Relaxed surfaces of CdIn2SiAs4 (I-42m)

Miller indices refer to the conventional cell with roughly a = 6.1 Å, c = 11.7 Å. A slab's termination, or an adsorbate's site, needn't be the most stable one. Unless it was free, the lattice is the bulk crystal's, which may come from another functional.

A (102) slab with H added as an adsorbate (16 As, 4 Cd, 1 H, 8 In and 4 Si atoms, net moment 0.3 μB), relaxed in r2SCAN+rVV10 with the first 16 atoms held:
33
Lattice="5.9892 0 0 0 16.6253 0 0 0 20.9279" pbc="T T F"
As 4.619 8.272 5.682
As 4.351 12.597 5.792
As 4.291 16.308 5.875
As 4.776 3.98 5.968
Cd 3.302 6.146 6.49
In 3.241 2.005 6.648
In 3.304 10.287 6.574
Si 3.28 14.389 6.687
Cd 5.869 12.272 8.011
In 5.917 16.49 7.973
Si 5.81 4.027 8.059
As 1.24 5.921 8.141
In 5.721 8.105 8.059
As 1.505 14.387 8.157
As 1.228 2.105 8.278
As 1.444 10.157 8.406
As 4.444 3.923 10.01
As 4.211 12.101 10.161
As 4.537 16.375 10.219
As 4.232 8.233 10.277
In 2.753 6 10.356
Si 2.812 10.156 10.364
Cd 2.825 1.78 10.479
In 2.86 14.368 10.496
In 0.235 12.207 11.805
In 0.321 3.821 11.855
Cd 0.293 8.028 11.907
Si 5.904 16.388 12.139
As 1.777 10.19 12.449
As 1.3 14.485 12.589
As 1.368 1.56 12.663
As 1.626 5.896 12.709
H 4.898 16.33 13.24

A (102) slab with H added as an adsorbate (16 As, 4 Cd, 1 H, 8 In and 4 Si atoms, net moment 1 μB), relaxed in r2SCAN+rVV10 with the first 16 atoms held:
33
Lattice="5.9892 0 0 0 16.6253 0 0 0 20.9279" pbc="T T F"
As 4.619 8.272 5.682
As 4.351 12.597 5.792
As 4.291 16.308 5.875
As 4.776 3.98 5.968
Cd 3.302 6.146 6.49
In 3.241 2.005 6.648
In 3.304 10.287 6.574
Si 3.28 14.389 6.687
Cd 5.869 12.272 8.011
In 5.917 16.49 7.973
Si 5.81 4.027 8.059
As 1.24 5.921 8.141
In 5.721 8.105 8.059
As 1.505 14.387 8.157
As 1.228 2.105 8.278
As 1.444 10.157 8.406
As 4.399 3.878 9.991
As 4.237 12.074 10.155
In 2.807 5.992 10.272
As 4.205 8.23 10.272
Si 2.831 10.166 10.342
As 4.544 16.357 10.265
Cd 2.786 1.708 10.481
In 2.886 14.327 10.493
In 0.223 3.511 11.811
In 0.251 12.218 11.805
Cd 0.223 8.354 11.915
Si 5.958 16.309 12.138
As 1.182 5.887 12.357
As 1.864 10.263 12.475
As 1.314 14.445 12.614
As 1.378 1.462 12.761
H 2.198 5.78 13.47

A (102) slab with H added as an adsorbate (16 As, 4 Cd, 1 H, 8 In and 4 Si atoms, net moment 1 μB), relaxed in r2SCAN+rVV10 with the first 16 atoms held:
33
Lattice="5.9892 0 0 0 16.6253 0 0 0 20.9279" pbc="T T F"
As 4.619 8.272 5.682
As 4.351 12.597 5.792
As 4.291 16.308 5.875
As 4.776 3.98 5.968
Cd 3.302 6.146 6.49
In 3.241 2.005 6.648
In 3.304 10.287 6.574
Si 3.28 14.389 6.687
Cd 5.869 12.272 8.011
In 5.917 16.49 7.973
Si 5.81 4.027 8.059
As 1.24 5.921 8.141
In 5.721 8.105 8.059
As 1.505 14.387 8.157
As 1.228 2.105 8.278
As 1.444 10.157 8.406
As 4.403 4 9.993
As 4.224 12.076 10.156
As 4.518 16.293 10.243
Cd 2.97 1.786 10.341
As 4.248 8.239 10.298
In 2.719 6.078 10.352
Si 2.834 10.148 10.355
In 2.832 14.288 10.496
In 0.23 12.159 11.819
In 0.197 4.094 11.864
Cd 0.33 8.074 11.943
As 1.095 1.605 12.237
Si 5.841 16.212 12.155
As 1.818 10.203 12.452
As 1.289 14.424 12.647
As 1.668 5.941 12.775
H 1.741 1.528 13.596

A (102) slab (16 As, 4 Cd, 8 In and 4 Si atoms), relaxed in r2SCAN+rVV10 with the first 16 atoms held:
32
Lattice="5.9892 0 0 0 16.6253 0 0 0 20.9279" pbc="T T F"
As 4.619 8.272 5.682
As 4.351 12.597 5.792
As 4.291 16.308 5.875
As 4.776 3.98 5.968
Cd 3.302 6.146 6.49
In 3.241 2.005 6.648
In 3.304 10.287 6.574
Si 3.28 14.389 6.687
Cd 5.869 12.272 8.011
In 5.917 16.49 7.973
Si 5.81 4.027 8.059
As 1.24 5.921 8.141
In 5.721 8.105 8.059
As 1.505 14.387 8.157
As 1.228 2.105 8.278
As 1.444 10.157 8.406
As 4.431 3.971 10.011
As 4.222 12.036 10.145
As 4.239 8.222 10.294
As 4.505 16.366 10.271
Cd 2.867 1.847 10.416
In 2.732 6.037 10.368
Si 2.817 10.113 10.364
In 2.918 14.269 10.457
Si 0.284 16.365 11.745
In 0.302 3.845 11.84
In 0.246 12.138 11.775
Cd 0.322 7.994 11.94
As 1.792 10.169 12.453
As 1.346 1.54 12.634
As 1.296 14.448 12.562
As 1.624 5.852 12.741

A (102) slab with H added as an adsorbate (16 As, 4 Cd, 1 H, 8 In and 4 Si atoms), relaxed in RPBE with the first 16 atoms held:
33
Lattice="6.15 0 0 0 17.0763 0 0 0 21.1183" pbc="T T F"
As 4.724 8.498 5.708
As 4.45 12.964 5.812
As 4.407 16.73 5.898
As 4.907 4.075 6.002
Cd 3.388 6.294 6.487
In 3.396 10.581 6.605
In 3.323 2.048 6.664
Si 3.365 14.788 6.731
In 6.096 16.937 8.036
Si 5.967 4.131 8.13
In 5.864 8.32 8.134
Cd 6.039 12.606 8.064
As 1.265 6.072 8.195
As 1.56 14.776 8.223
As 1.266 2.171 8.347
As 1.49 10.434 8.484
As 4.571 4.027 10.116
As 4.333 12.414 10.28
As 4.677 16.815 10.347
As 4.343 8.465 10.412
In 2.819 6.169 10.468
Si 2.894 10.434 10.479
Cd 2.917 1.821 10.628
In 2.961 14.746 10.622
In 0.328 3.916 12.013
In 0.244 12.536 11.974
Cd 0.304 8.265 12.102
Si 6.087 16.816 12.289
As 1.84 10.476 12.604
As 1.388 1.592 12.833
As 1.34 14.879 12.75
As 1.656 6.05 12.871
H 5.092 16.757 13.416

A (102) slab with H added as an adsorbate (16 As, 4 Cd, 1 H, 8 In and 4 Si atoms, net moment 1 μB), relaxed in RPBE with the first 16 atoms held:
33
Lattice="6.15 0 0 0 17.0763 0 0 0 21.1183" pbc="T T F"
As 4.724 8.498 5.708
As 4.45 12.964 5.812
As 4.407 16.73 5.898
As 4.907 4.075 6.002
Cd 3.388 6.294 6.487
In 3.396 10.581 6.605
In 3.323 2.048 6.664
Si 3.365 14.788 6.731
In 6.096 16.937 8.036
Si 5.967 4.131 8.13
In 5.864 8.32 8.134
Cd 6.039 12.606 8.064
As 1.265 6.072 8.195
As 1.56 14.776 8.223
As 1.266 2.171 8.347
As 1.49 10.434 8.484
As 4.522 3.991 10.097
As 4.353 12.381 10.275
In 2.87 6.158 10.387
As 4.309 8.459 10.408
As 4.657 16.804 10.394
Si 2.906 10.438 10.459
Cd 2.869 1.769 10.625
In 2.98 14.698 10.617
In 0.219 3.618 11.972
In 0.258 12.555 11.964
Cd 0.199 8.612 12.12
Si 6.146 16.739 12.24
As 1.201 6.051 12.519
As 1.911 10.549 12.634
As 1.333 14.855 12.779
As 1.364 1.483 12.929
H 2.226 5.923 13.652

A (102) slab with H added as an adsorbate (16 As, 4 Cd, 1 H, 8 In and 4 Si atoms, net moment 1 μB), relaxed in RPBE with the first 16 atoms held:
33
Lattice="6.15 0 0 0 17.0763 0 0 0 21.1183" pbc="T T F"
As 4.724 8.498 5.708
As 4.45 12.964 5.812
As 4.407 16.73 5.898
As 4.907 4.075 6.002
Cd 3.388 6.294 6.487
In 3.396 10.581 6.605
In 3.323 2.048 6.664
Si 3.365 14.788 6.731
In 6.096 16.937 8.036
Si 5.967 4.131 8.13
In 5.864 8.32 8.134
Cd 6.039 12.606 8.064
As 1.265 6.072 8.195
As 1.56 14.776 8.223
As 1.266 2.171 8.347
As 1.49 10.434 8.484
As 4.524 4.106 10.098
As 4.341 12.383 10.276
As 4.354 8.469 10.434
As 4.653 16.726 10.38
Cd 3.075 1.822 10.467
In 2.782 6.249 10.466
Si 2.91 10.421 10.472
In 2.929 14.66 10.627
In 0.187 4.205 12.024
In 0.237 12.494 11.985
Cd 0.337 8.309 12.143
Si 6.01 16.655 12.317
As 1.118 1.639 12.382
As 1.871 10.489 12.609
As 1.313 14.83 12.818
As 1.693 6.098 12.942
H 1.781 1.545 13.757

A (102) slab (16 As, 4 Cd, 8 In and 4 Si atoms), relaxed in RPBE with the first 16 atoms held:
32
Lattice="6.15 0 0 0 17.0763 0 0 0 21.1183" pbc="T T F"
As 4.724 8.498 5.708
As 4.45 12.964 5.812
As 4.407 16.73 5.898
As 4.907 4.075 6.002
Cd 3.388 6.294 6.487
In 3.396 10.581 6.605
In 3.323 2.048 6.664
Si 3.365 14.788 6.731
In 6.096 16.937 8.036
Si 5.967 4.131 8.13
In 5.864 8.32 8.134
Cd 6.039 12.606 8.064
As 1.265 6.072 8.195
As 1.56 14.776 8.223
As 1.266 2.171 8.347
As 1.49 10.434 8.484
As 4.558 4.084 10.122
As 4.342 12.358 10.268
As 4.346 8.462 10.433
As 4.636 16.817 10.393
In 2.799 6.212 10.482
Si 2.894 10.398 10.482
Cd 2.952 1.906 10.554
In 3.016 14.656 10.586
In 0.251 12.484 11.95
Si 0.285 16.811 11.891
In 0.306 3.943 12.004
Cd 0.335 8.23 12.138
As 1.844 10.461 12.611
As 1.33 14.869 12.727
As 1.361 1.567 12.808
As 1.655 6.009 12.908
